Relaxed surfaces of PbPtS (P213)

Miller indices refer to the conventional cell with roughly a = 6.2 Å. A slab's termination, or an adsorbate's site, needn't be the most stable one. Unless it was free, the lattice is the bulk crystal's, which may come from another functional.

A (210) slab (16 Pb, 16 Pt and 16 S atoms), relaxed in r2SCAN:
48
Lattice="6.27 0 0 0 14.0201 0 0 0 25.5132" pbc="T T F"
Pb 3.94 1.755 7.822
S 1.173 0.517 8.104
S 3.681 12.097 8.06
Pb 5.757 4.813 8.207
S 5.325 8.76 8.33
Pt 5.723 13.047 8.256
Pt 3.25 9.832 8.526
S 3.05 4.339 8.761
Pb 0.734 10.777 8.935
Pb 2.199 7.397 9.058
Pt 0.042 2.135 9.284
Pt 2.961 13.872 9.659
Pt 5.97 7.012 9.923
S 3.871 6.666 11.006
Pb 5.348 13.635 11
S 5.46 3.201 11.102
Pt 3.281 4.305 11.203
Pb 4 10.172 11.163
Pb 2.322 1.779 11.489
Pt 0.181 11.171 11.603
S 2.349 12.237 11.604
Pb 0.787 5.276 11.68
S 0.763 8.774 11.822
Pt 3.017 8.232 12.74
Pt 6.152 1.582 12.773
S 3.898 1.04 13.691
Pb 3.922 4.538 13.833
S 5.484 11.597 13.909
Pt 3.316 12.663 13.91
Pb 5.457 8.035 14.024
Pt 0.146 5.509 14.31
Pb 0.865 13.662 14.35
S 2.325 6.613 14.411
S 0.736 3.148 14.507
Pb 2.213 10.199 14.513
Pt 2.835 2.802 15.59
Pt 6.096 9.962 15.854
Pt 3.177 7.679 16.229
Pb 5.334 2.417 16.455
Pb 3.869 13.058 16.578
S 6.185 5.476 16.753
Pt 0.115 14.002 16.987
S 2.19 1.054 17.183
Pb 2.622 5.001 17.307
Pt 2.588 10.787 17.257
S 4.308 9.297 17.409
S 0.546 11.737 17.454
Pb 0.805 8.059 17.692

A (110) slab (12 Pb, 12 Pt and 12 S atoms), relaxed in r2SCAN:
36
Lattice="6.27 0 0 0 8.8671 0 0 0 27.7866" pbc="T T F"
Pb 1.868 8.037 7.323
Pb 4.116 3.347 7.963
S 2.463 5.584 8.303
S 1.344 2.104 8.623
Pt 6.029 0.499 8.842
S 3.845 8.735 9.169
Pt 0.1 3.841 9.421
Pt 3.11 2.011 10.238
Pt 3.238 6.601 10.38
S 5.435 5.6 10.597
Pb 0.821 7.715 10.744
Pb 2.307 4.3 11.549
Pb 5.389 2.262 11.65
S 2.325 1.06 12.799
Pt 6.135 4.632 12.816
Pb 3.904 7.741 12.771
Pt 0.09 0.046 13.014
S 3.892 4.422 13.809
S 0.757 6.662 13.977
Pt 3.225 2.17 14.773
S 5.46 1.157 14.988
Pb 0.769 3.342 15.015
Pt 3 6.452 14.971
Pb 2.254 8.822 16.137
Pb 5.442 6.784 16.237
Pb 3.956 3.369 17.043
S 2.3 5.484 17.19
Pt 0.103 4.483 17.407
Pt 6.245 0.206 17.549
Pt 3.235 7.243 18.365
S 0.71 2.349 18.618
Pt 2.894 1.718 18.945
S 4.479 0.113 19.164
S 5.598 5.5 19.484
Pb 0.981 7.737 19.823
Pb 5.003 3.046 20.463

A (211) slab (16 Pb, 16 Pt and 16 S atoms), relaxed in r2SCAN with the first 21 atoms held:
48
Lattice="8.8671 0 0 0 10.8599 0 0 0 25.0935" pbc="T T F"
Pt 2.411 10.781 10.713
Pt 6.65 0.238 10.825
S 4.434 1.374 10.78
Pb 6.65 4.032 10.825
S 6.65 6.739 10.825
Pb 0 9.516 10.787
Pb 1.075 5.896 11.484
S 3.365 8.614 11.488
Pt 4.239 3.541 11.993
Pt 0 3.541 12.329
S 7.719 1.374 12.768
Pb 5.575 9.516 12.764
Pb 4.434 5.896 13.347
Pt 6.845 7.161 13.273
S 0 8.614 13.339
Pb 2.217 0.412 13.385
S 2.217 3.119 13.385
Pt 2.217 7.478 13.385
Pb 5.509 2.276 14.044
S 7.798 4.994 14.048
Pt 8.673 10.781 14.553
S 8.751 8.827 7.495
Pb 2.318 7.519 7.803
S 8.236 5.315 7.86
Pb 4.711 2.396 8.168
Pt 0.553 0.097 8.279
S 2.779 10.312 8.322
Pt 7.51 3.211 8.434
S 7.251 0.908 8.537
Pt 1.369 4.747 8.88
Pb 5.74 8.928 9.141
Pt 8.337 7.337 9.29
S 3.534 4.523 9.678
Pb 0.951 2.277 10.083
Pt 3.626 6.764 10.2
Pt 4.422 10.764 14.944
S 3.292 8.544 15.288
Pt 2.877 3.904 15.424
Pb 1.13 6.024 15.529
Pt 6.091 4.389 15.594
S 6.671 10.347 15.949
Pb 6.787 7.514 16.044
Pb 0.732 2.165 16.152
Pt 4.205 6.642 16.171
Pb 1.104 9.516 16.68
S 3.018 0.689 16.949
S 4.339 4.55 17.115
Pb 5.549 1.631 17.301

A (100) slab (8 Pb, 8 Pt and 8 S atoms), relaxed in r2SCAN:
24
Lattice="6.27 0 0 0 6.27 0 0 0 25.4391" pbc="T T F"
Pb 2.302 2.026 7.126
S 0.892 5.277 7.519
Pt 6.257 3.191 8.018
S 3.937 3.773 8.541
Pt 2.99 5.923 8.605
Pb 5.48 0.733 8.724
S 2.327 0.98 10.396
Pb 0.827 4.141 10.448
Pt 3.266 3.13 10.969
Pt 0.087 0.335 11.294
S 5.469 2.506 11.842
Pb 3.913 5.607 11.927
Pb 2.357 2.472 13.512
S 0.801 5.641 13.597
Pt 6.183 3.47 14.145
Pt 3.004 6.265 14.47
Pb 5.443 1.006 14.991
S 3.943 4.115 15.043
Pb 0.79 3.868 16.715
Pt 3.28 2.788 16.834
S 2.333 0.638 16.898
Pt 0.013 0.056 17.421
S 5.378 2.142 17.92
Pb 3.968 5.161 18.313

A (100) slab (32 Pb, 32 Pt and 32 S atoms), relaxed in r2SCAN with the first 36 atoms held:
96
Lattice="12.5399 0 0 0 12.5399 0 0 0 27.6297" pbc="T T F"
Pt 0.137 0.137 11.289
Pt 6.407 0.137 11.289
Pt 0.137 6.407 11.289
Pt 6.407 6.407 11.289
S 5.514 2.379 11.908
S 11.784 2.379 11.908
S 5.514 8.649 11.908
S 11.784 8.649 11.908
Pb 3.942 5.463 11.959
Pb 10.212 5.463 11.959
Pb 3.942 11.733 11.959
Pb 10.212 11.733 11.959
Pb 2.328 2.328 13.48
Pb 8.598 2.328 13.48
S 0.756 5.514 13.531
S 7.026 5.514 13.531
Pb 2.328 8.598 13.48
Pb 8.598 8.598 13.48
S 0.756 11.784 13.531
S 7.026 11.784 13.531
Pt 6.133 3.272 14.15
Pt 12.403 3.272 14.15
Pt 6.133 9.542 14.15
Pt 12.403 9.542 14.15
Pt 2.998 6.133 14.424
Pt 9.268 6.133 14.424
Pt 2.998 12.403 14.424
Pt 9.268 12.403 14.424
S 3.891 3.891 15.043
S 10.161 3.891 15.043
S 3.891 10.161 15.043
S 10.161 10.161 15.043
Pb 5.463 0.807 15.094
Pb 11.733 0.807 15.094
Pb 5.463 7.077 15.094
Pb 11.733 7.077 15.094
S 7.933 4.833 6.591
S 7.994 10.797 6.726
Pb 8.686 2.174 6.824
Pb 9.386 8.463 6.873
S 1.591 5.376 7.403
Pb 2.048 1.797 7.519
Pt 6.315 3.747 7.813
Pt 0.063 3.774 7.993
Pt 6.223 9.986 7.955
Pt 8.513 6.227 8.301
Pt 8.585 12.3 8.364
Pb 5.731 6.963 8.526
Pb 11.424 0.181 8.637
Pb 5.704 0.45 8.572
S 4.196 3.341 8.594
S 4.052 9.712 8.59
S 10.611 2.866 8.673
Pb 11.691 6.559 8.7
S 10.88 9.493 8.878
Pt 3.301 5.423 9.018
Pt 3.256 11.762 9.217
S 2.107 1.002 10.109
S 8.613 0.766 10.432
Pb 7.193 3.975 10.388
S 2.346 7.081 10.37
S 8.62 7.053 10.427
Pb 0.821 10.233 10.378
Pb 7.2 10.239 10.447
Pb 0.912 3.988 10.56
Pt 9.621 2.941 11.002
Pt 3.316 9.211 10.979
Pt 9.637 9.218 11.016
Pt 3.345 2.945 11.057
S 8.696 0.552 16.646
Pb 1.084 9.94 16.634
S 2.158 0.018 16.705
S 8.56 6.679 16.692
Pb 7.047 3.681 16.811
S 2.254 6.449 16.751
Pb 6.934 10.06 16.811
Pb 0.565 3.472 16.873
Pt 10.2 2.941 17.135
Pt 4.219 2.958 17.116
Pt 4.147 9.323 17.19
Pt 10.568 9.462 17.152
Pt 6.598 0.699 17.516
Pt 6.448 6.75 17.573
Pt 0.164 0.708 17.689
Pt 0.179 6.9 17.672
Pb 10.278 5.372 18.469
Pb 3.901 5.255 18.575
S 4.897 1.555 18.796
S 4.972 7.952 18.847
Pb 9.869 11.688 18.795
S 10.974 1.714 18.914
Pb 3.593 11.668 18.88
S 11.291 8.244 18.98
Pt 12.469 10.298 19.148
Pb 1.979 8.268 19.41
S 0.964 12.214 19.725
